Relaxed structures from a DFT study of an adlayer of CO on Si-terminated MnP-type RhSi(011) (axes b < a < c)

They can include metastable forms and reference structures, such as a clean host or a free molecule. Learned potentials proposed many of the starting structures, and made any amorphous part.

A slab (C17O17Rh48Si48), relaxed in rev-vdW-DF2 with the first 48 atoms held:
130
Lattice="13.2151 0 0 -5.5688 11.9845 0 0 0 25" pbc="T T F"
Si 12.645 1.027 6
Si 5.431 1.414 6
Si 7.949 4.023 6
Si 0.735 4.41 6
Si 3.253 7.019 6
Si 9.255 7.406 6
Si -1.443 10.016 6
Si 4.559 10.403 6
Rh 10.353 0.718 6.726
Rh 1.421 2.201 6.726
Rh 5.657 3.714 6.726
Rh 9.94 5.197 6.726
Rh 0.961 6.71 6.726
Rh 5.244 8.194 6.726
Rh -3.735 9.707 6.726
Rh 0.548 11.19 6.726
Rh 3.475 0.243 6.992
Rh 7.711 1.756 6.992
Rh -1.221 3.239 6.992
Rh 3.015 4.752 6.992
Rh 7.298 6.235 6.992
Rh -1.681 7.748 6.992
Rh 2.602 9.231 6.992
Rh 6.838 10.744 6.992
Si 3.701 2.543 7.718
Si 9.702 2.93 7.718
Si -0.995 5.539 7.718
Si 5.006 5.926 7.718
Si 7.524 8.535 7.718
Si 0.31 8.922 7.718
Si 2.828 11.531 7.718
Si -4.386 11.918 7.718
Si 0.161 2.173 8.795
Si 6.162 2.559 8.795
Si 8.68 5.169 8.795
Si 1.466 5.556 8.795
Si 3.984 8.165 8.795
Si -3.23 8.552 8.795
Si -0.712 11.161 8.795
Si 5.289 11.548 8.795
Rh 6.848 0.35 9.521
Rh 11.084 1.863 9.521
Rh 2.152 3.346 9.521
Rh 6.388 4.859 9.521
Rh -2.544 6.343 9.521
Rh 1.692 7.856 9.521
Rh 5.975 9.339 9.521
Rh -3.004 10.852 9.521
Rh 4.209 1.404 9.843
Rh 8.466 2.945 9.774
Rh -0.481 4.394 9.758
Rh 3.764 5.934 9.779
Rh 8.055 7.407 9.769
Rh 3.363 10.424 9.76
Rh 7.574 11.879 9.791
Rh -0.948 8.895 9.89
Si 9.14 0.736 10.454
Si 1.888 1.091 10.542
Si 4.426 3.713 10.482
Si 10.457 4.099 10.516
Si 5.762 7.079 10.472
Si 8.268 9.675 10.529
Si 1.083 10.065 10.452
Si -0.276 6.662 10.57
Si 5.666 0.419 11.572
Si 11.713 0.844 11.578
Si 0.935 3.444 11.611
Si 6.977 3.767 11.589
Si 9.485 6.444 11.624
Si 2.235 6.757 11.579
Si 4.732 9.385 11.558
Si -2.474 9.781 11.6
Rh 7.102 6.152 12.242
Rh 2.428 9.166 12.226
Rh 7.737 1.533 12.252
Rh -1.38 3.186 12.294
Rh 3.04 4.535 12.259
Rh 6.746 10.59 12.441
Rh 3.357 0.085 12.495
Rh -0.209 10.21 12.622
Rh 4.2 11.577 12.592
Rh 5.078 2.536 12.695
Rh 9.161 4.156 12.731
Rh 4.423 7.118 12.678
Rh -1.684 7.706 12.732
Rh 0.688 1.205 12.807
Rh 0.38 5.634 12.802
Rh 8.782 8.556 12.784
Si 9.938 1.944 13.19
Si 5.237 4.937 13.184
Si -1.958 5.305 13.243
Si 0.661 8.008 13.245
Si 6.459 8.282 13.158
Si 1.911 11.291 13.224
Si 2.752 2.381 13.254
Si -4.215 10.943 13.271
C 5.519 11.089 14.051
C -1.215 11.299 14.079
C 5.832 2.081 14.376
C 3.689 7.279 14.416
C 0.019 1.612 14.539
C 8.413 4.311 14.467
C 8.792 7.723 14.508
C -1.831 8.234 14.52
C 0.926 5.127 14.559
C 9.941 1.881 15.078
C 2.899 2.482 15.132
C 5.214 4.932 15.068
C -2.033 5.164 15.129
C 0.853 8.35 15.082
C 6.26 8.331 15.055
C 2.089 11.366 15.078
C -4.191 10.879 15.169
O 5.629 11.152 15.226
O -1.157 11.393 15.252
O 6.178 1.952 15.475
O 8.848 7.186 15.531
O 3.388 7.346 15.533
O -0.234 1.893 15.634
O 8.059 4.379 15.568
O -1.918 8.536 15.634
O 1.208 4.958 15.669
O 9.922 1.853 16.223
O 5.194 4.957 16.216
O 6.082 8.341 16.186
O 0.996 8.678 16.174
O 2.341 11.407 16.2
O 3.065 2.547 16.266
O -2 4.961 16.258
O -4.287 10.846 16.31

A slab (C17O17Rh48Si48), relaxed in rev-vdW-DF2 with the first 48 atoms held:
130
Lattice="13.2151 0 0 -5.5688 11.9845 0 0 0 25" pbc="T T F"
Si 12.645 1.027 6
Si 5.431 1.414 6
Si 7.949 4.023 6
Si 0.735 4.41 6
Si 3.253 7.019 6
Si 9.255 7.406 6
Si -1.443 10.016 6
Si 4.559 10.403 6
Rh 10.353 0.718 6.726
Rh 1.421 2.201 6.726
Rh 5.657 3.714 6.726
Rh 9.94 5.197 6.726
Rh 0.961 6.71 6.726
Rh 5.244 8.194 6.726
Rh -3.735 9.707 6.726
Rh 0.548 11.19 6.726
Rh 3.475 0.243 6.992
Rh 7.711 1.756 6.992
Rh -1.221 3.239 6.992
Rh 3.015 4.752 6.992
Rh 7.298 6.235 6.992
Rh -1.681 7.748 6.992
Rh 2.602 9.231 6.992
Rh 6.838 10.744 6.992
Si 3.701 2.543 7.718
Si 9.702 2.93 7.718
Si -0.995 5.539 7.718
Si 5.006 5.926 7.718
Si 7.524 8.535 7.718
Si 0.31 8.922 7.718
Si 2.828 11.531 7.718
Si -4.386 11.918 7.718
Si 0.161 2.173 8.795
Si 6.162 2.559 8.795
Si 8.68 5.169 8.795
Si 1.466 5.556 8.795
Si 3.984 8.165 8.795
Si -3.23 8.552 8.795
Si -0.712 11.161 8.795
Si 5.289 11.548 8.795
Rh 6.848 0.35 9.521
Rh 11.084 1.863 9.521
Rh 2.152 3.346 9.521
Rh 6.388 4.859 9.521
Rh -2.544 6.343 9.521
Rh 1.692 7.856 9.521
Rh 5.975 9.339 9.521
Rh -3.004 10.852 9.521
Rh 4.215 1.4 9.83
Rh 8.454 2.943 9.776
Rh -0.937 8.911 9.841
Rh 3.344 10.401 9.832
Rh 7.591 11.913 9.82
Rh -0.488 4.404 9.853
Rh 3.762 5.91 9.859
Rh 8.049 7.39 9.89
Si 9.114 0.744 10.456
Si 1.941 1.095 10.491
Si -0.274 6.706 10.484
Si 5.771 7.051 10.497
Si 8.25 9.71 10.476
Si 1.062 10.08 10.485
Si 4.446 3.695 10.555
Si 10.429 4.079 10.556
Si 4.76 9.38 11.543
Si 5.665 0.46 11.604
Si 11.674 0.834 11.553
Si 0.98 3.433 11.577
Si 6.992 3.842 11.643
Si 9.502 6.371 11.616
Si 2.234 6.813 11.573
Si -2.438 9.817 11.564
Rh 7.725 1.562 12.264
Rh 3.379 0.084 12.523
Rh -1.805 7.603 12.538
Rh 2.485 9.07 12.537
Rh 6.74 10.61 12.457
Rh 0.703 1.163 12.626
Rh -1.277 3.059 12.564
Rh 2.89 4.628 12.58
Rh 0.317 5.615 12.622
Rh 4.473 7.165 12.591
Rh 8.86 8.638 12.616
Rh -0.202 10.161 12.611
Rh 4.162 11.532 12.566
Rh 7.276 6.196 12.717
Rh 5.044 2.637 12.788
Rh 9.231 4.08 12.809
Si 9.919 1.846 13.208
Si 6.496 8.383 13.227
Si 1.871 11.332 13.242
Si 2.72 2.313 13.271
Si 5.192 5.002 13.308
Si -1.931 5.282 13.334
Si 0.474 7.958 13.276
Si -4.224 10.955 13.283
C 5.525 11.072 14.033
C -0.352 2.172 14.132
C 1.689 5.114 14.135
C -2.864 8.239 14.098
C 3.395 8.183 14.109
C -1.242 11.139 14.105
C 5.569 2.092 14.535
C 7.908 6.349 14.473
C 8.494 3.799 14.554
C 9.927 1.617 15.103
C 6.336 8.437 15.116
C 1.916 11.317 15.109
C 2.632 2.215 15.169
C 5.145 5.129 15.184
C -1.852 5.38 15.209
C 0.423 8.024 15.161
C -4.306 11.029 15.163
O 5.599 11.093 15.212
O -0.35 2.212 15.31
O 1.7 5.145 15.313
O 3.38 8.186 15.287
O -2.818 8.417 15.26
O -1.26 11.182 15.281
O 5.81 1.834 15.636
O 8.015 3.669 15.598
O 8.32 6.433 15.553
O 9.893 1.408 16.226
O 2.073 11.241 16.244
O 2.611 2.049 16.3
O 4.94 5.335 16.296
O -1.633 5.354 16.336
O 0.234 8.163 16.282
O 6.235 8.451 16.255
O -4.508 11.181 16.281

A slab (C17O17Rh48Si48), relaxed in rev-vdW-DF2 with the first 48 atoms held:
130
Lattice="13.2151 0 0 -5.5688 11.9845 0 0 0 25" pbc="T T F"
Si 12.645 1.027 6
Si 5.431 1.414 6
Si 7.949 4.023 6
Si 0.735 4.41 6
Si 3.253 7.019 6
Si 9.255 7.406 6
Si -1.443 10.016 6
Si 4.559 10.403 6
Rh 10.353 0.718 6.726
Rh 1.421 2.201 6.726
Rh 5.657 3.714 6.726
Rh 9.94 5.197 6.726
Rh 0.961 6.71 6.726
Rh 5.244 8.194 6.726
Rh -3.735 9.707 6.726
Rh 0.548 11.19 6.726
Rh 3.475 0.243 6.992
Rh 7.711 1.756 6.992
Rh -1.221 3.239 6.992
Rh 3.015 4.752 6.992
Rh 7.298 6.235 6.992
Rh -1.681 7.748 6.992
Rh 2.602 9.231 6.992
Rh 6.838 10.744 6.992
Si 3.701 2.543 7.718
Si 9.702 2.93 7.718
Si -0.995 5.539 7.718
Si 5.006 5.926 7.718
Si 7.524 8.535 7.718
Si 0.31 8.922 7.718
Si 2.828 11.531 7.718
Si -4.386 11.918 7.718
Si 0.161 2.173 8.795
Si 6.162 2.559 8.795
Si 8.68 5.169 8.795
Si 1.466 5.556 8.795
Si 3.984 8.165 8.795
Si -3.23 8.552 8.795
Si -0.712 11.161 8.795
Si 5.289 11.548 8.795
Rh 6.848 0.35 9.521
Rh 11.084 1.863 9.521
Rh 2.152 3.346 9.521
Rh 6.388 4.859 9.521
Rh -2.544 6.343 9.521
Rh 1.692 7.856 9.521
Rh 5.975 9.339 9.521
Rh -3.004 10.852 9.521
Rh 4.22 1.409 9.833
Rh 8.461 2.938 9.769
Rh -0.507 4.364 9.786
Rh 3.763 5.934 9.789
Rh 8.054 7.405 9.772
Rh 3.365 10.424 9.764
Rh 7.589 11.897 9.828
Rh -0.95 8.892 9.888
Si 1.081 10.065 10.447
Si 9.13 0.736 10.453
Si 1.925 1.1 10.466
Si 4.429 3.717 10.504
Si 10.432 4.098 10.534
Si 5.764 7.078 10.477
Si 8.257 9.672 10.536
Si -0.278 6.65 10.585
Si 5.66 0.427 11.578
Si 11.653 0.812 11.552
Si 0.951 3.492 11.586
Si 6.978 3.773 11.596
Si 9.493 6.449 11.628
Si 2.231 6.763 11.583
Si 4.736 9.386 11.565
Si -2.494 9.758 11.597
Rh 7.72 1.542 12.247
Rh 7.112 6.153 12.249
Rh 2.421 9.169 12.226
Rh 3.031 4.542 12.293
Rh 3.325 0.074 12.44
Rh -1.305 3.094 12.505
Rh 6.714 10.591 12.489
Rh 0.665 1.171 12.609
Rh -0.23 10.21 12.607
Rh 4.172 11.581 12.595
Rh 5.054 2.544 12.715
Rh 9.195 4.152 12.748
Rh 4.42 7.116 12.678
Rh -1.684 7.705 12.745
Rh 0.395 5.643 12.84
Rh 8.779 8.572 12.789
Si 9.876 1.919 13.22
Si 2.711 2.346 13.214
Si 5.245 4.94 13.195
Si 6.455 8.279 13.169
Si 1.886 11.293 13.226
Si -1.951 5.321 13.268
Si 0.659 8.025 13.263
Si -4.245 10.966 13.29
C -1.25 11.296 14.041
C -0.376 2.172 14.086
C 5.507 11.09 14.075
C 5.73 2.083 14.426
C 3.697 7.307 14.417
C 8.418 4.315 14.479
C 8.795 7.74 14.514
C -1.841 8.258 14.526
C 0.991 5.167 14.588
C 9.813 1.798 15.115
C 2.721 2.318 15.102
C 5.17 4.919 15.08
C 0.832 8.323 15.108
C 6.26 8.331 15.068
C 1.984 11.337 15.083
C -2.015 5.21 15.158
C -4.23 11.063 15.17
O -1.208 11.405 15.213
O -0.387 2.211 15.265
O 5.58 11.151 15.251
O 6.077 1.947 15.523
O 8.847 7.195 15.534
O 3.406 7.398 15.535
O 8.037 4.379 15.57
O -1.937 8.578 15.635
O 1.302 5.007 15.691
O 9.692 1.699 16.249
O 2.766 2.284 16.246
O 5.096 4.922 16.225
O 6.098 8.349 16.201
O 0.963 8.6 16.216
O 2.169 11.341 16.219
O -1.96 5.006 16.285
O -4.394 11.224 16.294

A slab (C18O18Rh48Si48), relaxed in rev-vdW-DF2 with the first 48 atoms held:
132
Lattice="13.2151 0 0 -5.5688 11.9845 0 0 0 25" pbc="T T F"
Si 12.645 1.027 6
Si 5.431 1.414 6
Si 7.949 4.023 6
Si 0.735 4.41 6
Si 3.253 7.019 6
Si 9.255 7.406 6
Si -1.443 10.016 6
Si 4.559 10.403 6
Rh 10.353 0.718 6.726
Rh 1.421 2.201 6.726
Rh 5.657 3.714 6.726
Rh 9.94 5.197 6.726
Rh 0.961 6.71 6.726
Rh 5.244 8.194 6.726
Rh -3.735 9.707 6.726
Rh 0.548 11.19 6.726
Rh 3.475 0.243 6.992
Rh 7.711 1.756 6.992
Rh -1.221 3.239 6.992
Rh 3.015 4.752 6.992
Rh 7.298 6.235 6.992
Rh -1.681 7.748 6.992
Rh 2.602 9.231 6.992
Rh 6.838 10.744 6.992
Si 3.701 2.543 7.718
Si 9.702 2.93 7.718
Si -0.995 5.539 7.718
Si 5.006 5.926 7.718
Si 7.524 8.535 7.718
Si 0.31 8.922 7.718
Si 2.828 11.531 7.718
Si -4.386 11.918 7.718
Si 0.161 2.173 8.795
Si 6.162 2.559 8.795
Si 8.68 5.169 8.795
Si 1.466 5.556 8.795
Si 3.984 8.165 8.795
Si -3.23 8.552 8.795
Si -0.712 11.161 8.795
Si 5.289 11.548 8.795
Rh 6.848 0.35 9.521
Rh 11.084 1.863 9.521
Rh 2.152 3.346 9.521
Rh 6.388 4.859 9.521
Rh -2.544 6.343 9.521
Rh 1.692 7.856 9.521
Rh 5.975 9.339 9.521
Rh -3.004 10.852 9.521
Rh 4.209 1.406 9.806
Rh 8.464 2.926 9.763
Rh -0.501 4.378 9.801
Rh 3.768 5.939 9.79
Rh 8.053 7.406 9.762
Rh 3.345 10.391 9.785
Rh 7.586 11.897 9.836
Rh -0.944 8.9 9.895
Si 9.139 0.708 10.515
Si 1.923 1.105 10.47
Si 4.434 3.713 10.527
Si 10.428 4.105 10.544
Si 5.767 7.085 10.485
Si 1.075 10.076 10.46
Si -0.269 6.668 10.585
Si 8.262 9.672 10.557
Si 5.662 0.519 11.552
Si 11.662 0.848 11.566
Si 0.98 3.523 11.591
Si 7.013 3.822 11.596
Si 9.509 6.498 11.634
Si 2.27 6.825 11.595
Si 4.811 9.453 11.557
Si -2.477 9.79 11.601
Rh 7.766 1.617 12.269
Rh 3.048 4.581 12.312
Rh 7.146 6.2 12.256
Rh 3.357 0.123 12.439
Rh -1.285 3.122 12.513
Rh 2.549 9.28 12.453
Rh 6.749 10.668 12.527
Rh 0.691 1.207 12.627
Rh -0.194 10.251 12.605
Rh 4.442 7.115 12.687
Rh 5.074 2.599 12.775
Rh 9.221 4.199 12.771
Rh 0.406 5.678 12.83
Rh -1.66 7.755 12.763
Rh 8.799 8.617 12.832
Rh 4.175 11.606 12.849
Si 2.728 2.39 13.227
Si 5.304 4.96 13.196
Si 6.469 8.317 13.185
Si 1.767 11.5 13.221
Si 9.91 1.989 13.296
Si -1.933 5.365 13.274
Si 0.674 8.053 13.258
Si -4.187 11.002 13.296
C -1.24 11.348 14.039
C -0.348 2.234 14.095
C 3.462 10.021 14.107
C 5.87 11.281 14.168
C 3.679 6.993 14.421
C 5.614 2.201 14.548
C 8.502 4.353 14.528
C 0.919 5.159 14.596
C 8.814 7.818 14.57
C -1.813 8.28 14.551
C 2.698 2.366 15.117
C 5.411 5.045 15.081
C 0.9 8.347 15.109
C 6.202 8.326 15.077
C 1.783 11.639 15.087
C 9.85 1.852 15.194
C -2.002 5.284 15.165
O 3.757 9.661 15.196
C -4.138 11.14 15.173
O -1.188 11.447 15.213
O -0.353 2.279 15.274
O 5.982 11.45 15.326
O 3.237 6.918 15.486
O 8.192 4.405 15.641
O 8.843 7.297 15.602
O 5.902 2.146 15.668
O 1.141 4.945 15.71
O -1.877 8.598 15.663
O 5.512 5.109 16.222
O 6.068 8.229 16.21
O 1.063 8.681 16.194
O 1.819 11.783 16.226
O 9.71 1.669 16.316
O 2.692 2.343 16.262
O -1.971 5.116 16.299
O -4.246 11.313 16.301

A slab (C18O18Rh48Si48), relaxed in rev-vdW-DF2 with the first 48 atoms held:
132
Lattice="13.2151 0 0 -5.5688 11.9845 0 0 0 25" pbc="T T F"
Si 12.645 1.027 6
Si 5.431 1.414 6
Si 7.949 4.023 6
Si 0.735 4.41 6
Si 3.253 7.019 6
Si 9.255 7.406 6
Si -1.443 10.016 6
Si 4.559 10.403 6
Rh 10.353 0.718 6.726
Rh 1.421 2.201 6.726
Rh 5.657 3.714 6.726
Rh 9.94 5.197 6.726
Rh 0.961 6.71 6.726
Rh 5.244 8.194 6.726
Rh -3.735 9.707 6.726
Rh 0.548 11.19 6.726
Rh 3.475 0.243 6.992
Rh 7.711 1.756 6.992
Rh -1.221 3.239 6.992
Rh 3.015 4.752 6.992
Rh 7.298 6.235 6.992
Rh -1.681 7.748 6.992
Rh 2.602 9.231 6.992
Rh 6.838 10.744 6.992
Si 3.701 2.543 7.718
Si 9.702 2.93 7.718
Si -0.995 5.539 7.718
Si 5.006 5.926 7.718
Si 7.524 8.535 7.718
Si 0.31 8.922 7.718
Si 2.828 11.531 7.718
Si -4.386 11.918 7.718
Si 0.161 2.173 8.795
Si 6.162 2.559 8.795
Si 8.68 5.169 8.795
Si 1.466 5.556 8.795
Si 3.984 8.165 8.795
Si -3.23 8.552 8.795
Si -0.712 11.161 8.795
Si 5.289 11.548 8.795
Rh 6.848 0.35 9.521
Rh 11.084 1.863 9.521
Rh 2.152 3.346 9.521
Rh 6.388 4.859 9.521
Rh -2.544 6.343 9.521
Rh 1.692 7.856 9.521
Rh 5.975 9.339 9.521
Rh -3.004 10.852 9.521
Rh 4.196 1.405 9.832
Rh 8.473 2.935 9.771
Rh -0.474 4.405 9.77
Rh 3.768 5.941 9.779
Rh 8.056 7.409 9.762
Rh 3.341 10.391 9.784
Rh 7.561 11.864 9.768
Rh -0.944 8.903 9.898
Si 9.16 0.706 10.513
Si 4.429 3.713 10.494
Si 10.461 4.1 10.529
Si 5.765 7.089 10.475
Si 1.076 10.072 10.465
Si 1.866 1.093 10.565
Si -0.269 6.679 10.569
Si 8.27 9.68 10.55
Si 5.663 0.486 11.545
Si 4.808 9.458 11.549
Si 11.768 0.886 11.583
Si 0.958 3.466 11.616
Si 7.012 3.805 11.585
Si 9.501 6.487 11.63
Si 2.268 6.817 11.589
Si -2.463 9.812 11.604
Rh 7.132 6.19 12.244
Rh 7.783 1.591 12.259
Rh -1.356 3.21 12.319
Rh 3.058 4.569 12.268
Rh 3.381 0.126 12.507
Rh 2.554 9.266 12.454
Rh 6.776 10.675 12.483
Rh -0.179 10.241 12.617
Rh 5.098 2.577 12.731
Rh 9.186 4.192 12.749
Rh 4.444 7.113 12.679
Rh -1.665 7.75 12.749
Rh 0.391 5.662 12.79
Rh 8.799 8.6 12.818
Rh 0.727 1.262 12.869
Rh 4.196 11.591 12.853
Si 5.29 4.95 13.174
Si -1.943 5.346 13.248
Si 0.672 8.03 13.244
Si 6.472 8.316 13.163
Si 1.787 11.486 13.227
Si 9.978 2.002 13.259
Si 2.777 2.431 13.281
Si -4.171 10.986 13.296
C 3.468 9.996 14.106
C -1.215 11.347 14.084
C 5.855 11.256 14.138
C 3.666 6.969 14.406
C 5.737 2.191 14.471
C 8.475 4.339 14.502
C -1.809 8.255 14.542
C 0.06 1.731 14.589
C 0.867 5.113 14.557
C 8.813 7.79 14.552
C 9.92 1.892 15.147
C 5.373 5.006 15.06
C -2.028 5.227 15.135
C 0.902 8.326 15.095
C 6.211 8.306 15.057
C 1.83 11.627 15.096
C 2.909 2.565 15.162
O 3.766 9.63 15.192
C -4.119 10.953 15.194
O -1.142 11.43 15.258
O 5.991 11.382 15.301
O 3.209 6.877 15.465
O 6.051 2.145 15.586
O 8.17 4.404 15.617
O 8.848 7.267 15.583
O -0.203 2.054 15.669
O 1.071 4.894 15.674
O -1.871 8.559 15.658
O 5.467 5.054 16.203
O 6.07 8.19 16.188
O 1.067 8.674 16.175
O 1.893 11.783 16.231
O 9.855 1.749 16.283
O 3.034 2.666 16.298
O -2.012 5.045 16.268
O -4.171 10.943 16.337

A slab (C18O18Rh48Si48), relaxed in rev-vdW-DF2 with the first 48 atoms held:
132
Lattice="13.2151 0 0 -5.5688 11.9845 0 0 0 25" pbc="T T F"
Si 12.645 1.027 6
Si 5.431 1.414 6
Si 7.949 4.023 6
Si 0.735 4.41 6
Si 3.253 7.019 6
Si 9.255 7.406 6
Si -1.443 10.016 6
Si 4.559 10.403 6
Rh 10.353 0.718 6.726
Rh 1.421 2.201 6.726
Rh 5.657 3.714 6.726
Rh 9.94 5.197 6.726
Rh 0.961 6.71 6.726
Rh 5.244 8.194 6.726
Rh -3.735 9.707 6.726
Rh 0.548 11.19 6.726
Rh 3.475 0.243 6.992
Rh 7.711 1.756 6.992
Rh -1.221 3.239 6.992
Rh 3.015 4.752 6.992
Rh 7.298 6.235 6.992
Rh -1.681 7.748 6.992
Rh 2.602 9.231 6.992
Rh 6.838 10.744 6.992
Si 3.701 2.543 7.718
Si 9.702 2.93 7.718
Si -0.995 5.539 7.718
Si 5.006 5.926 7.718
Si 7.524 8.535 7.718
Si 0.31 8.922 7.718
Si 2.828 11.531 7.718
Si -4.386 11.918 7.718
Si 0.161 2.173 8.795
Si 6.162 2.559 8.795
Si 8.68 5.169 8.795
Si 1.466 5.556 8.795
Si 3.984 8.165 8.795
Si -3.23 8.552 8.795
Si -0.712 11.161 8.795
Si 5.289 11.548 8.795
Rh 6.848 0.35 9.521
Rh 11.084 1.863 9.521
Rh 2.152 3.346 9.521
Rh 6.388 4.859 9.521
Rh -2.544 6.343 9.521
Rh 1.692 7.856 9.521
Rh 5.975 9.339 9.521
Rh -3.004 10.852 9.521
Rh 4.209 1.406 9.805
Rh 8.464 2.926 9.762
Rh -0.501 4.378 9.8
Rh 3.768 5.939 9.79
Rh 8.053 7.406 9.761
Rh 3.345 10.391 9.784
Rh 7.586 11.898 9.836
Rh -0.944 8.9 9.895
Si 9.14 0.709 10.516
Si 1.924 1.105 10.47
Si 4.435 3.713 10.528
Si 10.429 4.105 10.545
Si 5.768 7.085 10.486
Si 1.076 10.076 10.461
Si -0.268 6.669 10.586
Si 8.263 9.673 10.557
Si 5.664 0.524 11.552
Si 11.665 0.852 11.566
Si 0.982 3.526 11.591
Si 7.016 3.825 11.597
Si 9.511 6.501 11.635
Si 2.273 6.828 11.596
Si 4.813 9.456 11.558
Si -2.475 9.793 11.601
Rh 7.769 1.621 12.271
Rh 3.051 4.584 12.314
Rh 7.149 6.203 12.258
Rh 3.36 0.126 12.44
Rh -1.282 3.126 12.515
Rh 2.552 9.283 12.455
Rh 6.752 10.67 12.527
Rh 0.694 1.211 12.629
Rh -0.19 10.254 12.607
Rh 4.445 7.119 12.689
Rh 5.077 2.603 12.777
Rh 9.225 4.203 12.774
Rh 0.41 5.681 12.831
Rh -1.657 7.758 12.762
Rh 8.802 8.62 12.833
Rh 4.178 11.61 12.851
Si 2.731 2.393 13.227
Si 5.308 4.963 13.197
Si 6.472 8.321 13.186
Si 1.77 11.503 13.222
Si 9.913 1.993 13.298
Si -1.93 5.37 13.275
Si 0.677 8.056 13.259
Si -4.185 11.005 13.297
C -1.235 11.355 14.04
C -0.341 2.24 14.097
C 3.465 10.024 14.109
C 5.872 11.288 14.168
C 3.686 6.997 14.425
C 5.625 2.208 14.549
C 8.512 4.362 14.533
C -1.807 8.289 14.55
C 0.929 5.165 14.596
C 8.82 7.825 14.573
C 2.71 2.377 15.118
C 5.422 5.053 15.082
C 0.904 8.35 15.109
C 6.209 8.336 15.079
C 1.79 11.645 15.088
C 9.857 1.859 15.196
C -1.99 5.295 15.167
O 3.762 9.665 15.198
C -4.133 11.153 15.172
O -1.179 11.458 15.214
O -0.343 2.288 15.275
O 5.987 11.458 15.326
O 3.248 6.924 15.492
O 8.21 4.417 15.649
O 8.85 7.307 15.606
O 5.92 2.157 15.668
O 1.154 4.953 15.71
O -1.872 8.611 15.66
O 5.531 5.119 16.223
O 6.079 8.247 16.213
O 1.069 8.683 16.194
O 1.83 11.792 16.226
O 9.722 1.68 16.319
O 2.716 2.363 16.264
O -1.948 5.132 16.301
O -4.234 11.335 16.3

A slab (C18O18Rh48Si48), relaxed in rev-vdW-DF2 with the first 48 atoms held:
132
Lattice="13.2151 0 0 -5.5688 11.9845 0 0 0 25" pbc="T T F"
Si 12.645 1.027 6
Si 5.431 1.414 6
Si 7.949 4.023 6
Si 0.735 4.41 6
Si 3.253 7.019 6
Si 9.255 7.406 6
Si -1.443 10.016 6
Si 4.559 10.403 6
Rh 10.353 0.718 6.726
Rh 1.421 2.201 6.726
Rh 5.657 3.714 6.726
Rh 9.94 5.197 6.726
Rh 0.961 6.71 6.726
Rh 5.244 8.194 6.726
Rh -3.735 9.707 6.726
Rh 0.548 11.19 6.726
Rh 3.475 0.243 6.992
Rh 7.711 1.756 6.992
Rh -1.221 3.239 6.992
Rh 3.015 4.752 6.992
Rh 7.298 6.235 6.992
Rh -1.681 7.748 6.992
Rh 2.602 9.231 6.992
Rh 6.838 10.744 6.992
Si 3.701 2.543 7.718
Si 9.702 2.93 7.718
Si -0.995 5.539 7.718
Si 5.006 5.926 7.718
Si 7.524 8.535 7.718
Si 0.31 8.922 7.718
Si 2.828 11.531 7.718
Si -4.386 11.918 7.718
Si 0.161 2.173 8.795
Si 6.162 2.559 8.795
Si 8.68 5.169 8.795
Si 1.466 5.556 8.795
Si 3.984 8.165 8.795
Si -3.23 8.552 8.795
Si -0.712 11.161 8.795
Si 5.289 11.548 8.795
Rh 6.848 0.35 9.521
Rh 11.084 1.863 9.521
Rh 2.152 3.346 9.521
Rh 6.388 4.859 9.521
Rh -2.544 6.343 9.521
Rh 1.692 7.856 9.521
Rh 5.975 9.339 9.521
Rh -3.004 10.852 9.521
Rh 8.464 2.927 9.836
Rh -0.449 4.428 9.785
Rh 8.039 7.416 9.823
Rh -0.962 8.884 9.773
Rh 7.578 11.903 9.818
Rh 4.224 1.401 9.919
Rh 3.751 5.915 9.86
Rh 3.327 10.398 9.855
Si 9.13 0.716 10.48
Si 4.406 3.722 10.497
Si 10.489 4.089 10.452
Si -0.252 6.712 10.523
Si 5.762 7.08 10.505
Si 8.283 9.72 10.489
Si 1.921 1.082 10.573
Si 1.006 10.063 10.621
Si 6.969 3.831 11.549
Si 5.71 0.405 11.627
Si 11.711 0.864 11.597
Si 0.984 3.463 11.61
Si 9.505 6.479 11.55
Si 2.282 6.88 11.592
Si 4.816 9.433 11.56
Si -2.265 9.924 11.621
Rh -1.397 3.188 12.257
Rh 7.655 1.63 12.535
Rh 7.257 6.132 12.498
Rh -1.751 7.676 12.508
Rh 6.779 10.609 12.483
Rh 5.085 2.64 12.611
Rh 9.171 4.18 12.584
Rh 8.889 8.64 12.622
Rh 2.587 9.106 12.576
Rh 4.222 11.617 12.613
Rh 3.047 4.805 12.655
Rh 0.253 5.551 12.725
Rh 4.599 7.239 12.696
Rh 3.473 0.221 12.752
Rh 0.71 1.229 12.789
Rh -0.051 10.208 13
Si 9.962 2.006 13.245
Si 2.752 2.476 13.248
Si 5.347 4.971 13.248
Si -2.045 5.324 13.187
Si 0.551 7.916 13.243
Si -4.149 10.959 13.229
Si 6.64 8.329 13.308
Si 1.997 11.362 13.377
C 6.526 2.147 14.109
C 8.2 5.217 14.065
C -2.949 8.146 14.093
C 5.562 11.084 14.086
C 3.576 8.446 14.163
C 0.321 4.728 14.445
C 2.915 5.503 14.388
C 3.792 0.24 14.592
C 0.024 1.418 14.562
C -0.284 10.073 14.894
C 9.986 2.119 15.106
C 2.801 2.765 15.112
C 5.449 4.959 15.136
C -2.187 5.29 15.086
C 0.536 7.508 15.099
C -4.285 10.758 15.112
O 8.217 5.286 15.243
C 6.706 8.247 15.188
C 2.33 11.505 15.23
O 6.521 2.183 15.287
O -2.887 8.189 15.272
O 3.702 8.567 15.326
O 5.622 11.082 15.262
O 0.419 4.246 15.492
O 2.787 5.867 15.482
O 3.891 0.32 15.743
O -0.272 1.501 15.676
O -0.276 10.012 16.047
O 9.923 2.298 16.24
O 2.953 2.971 16.231
O -2.344 5.244 16.218
O 0.353 7.226 16.195
O -4.514 10.611 16.225
O 5.523 4.973 16.278
O 6.87 8.049 16.305
O 2.696 11.515 16.316
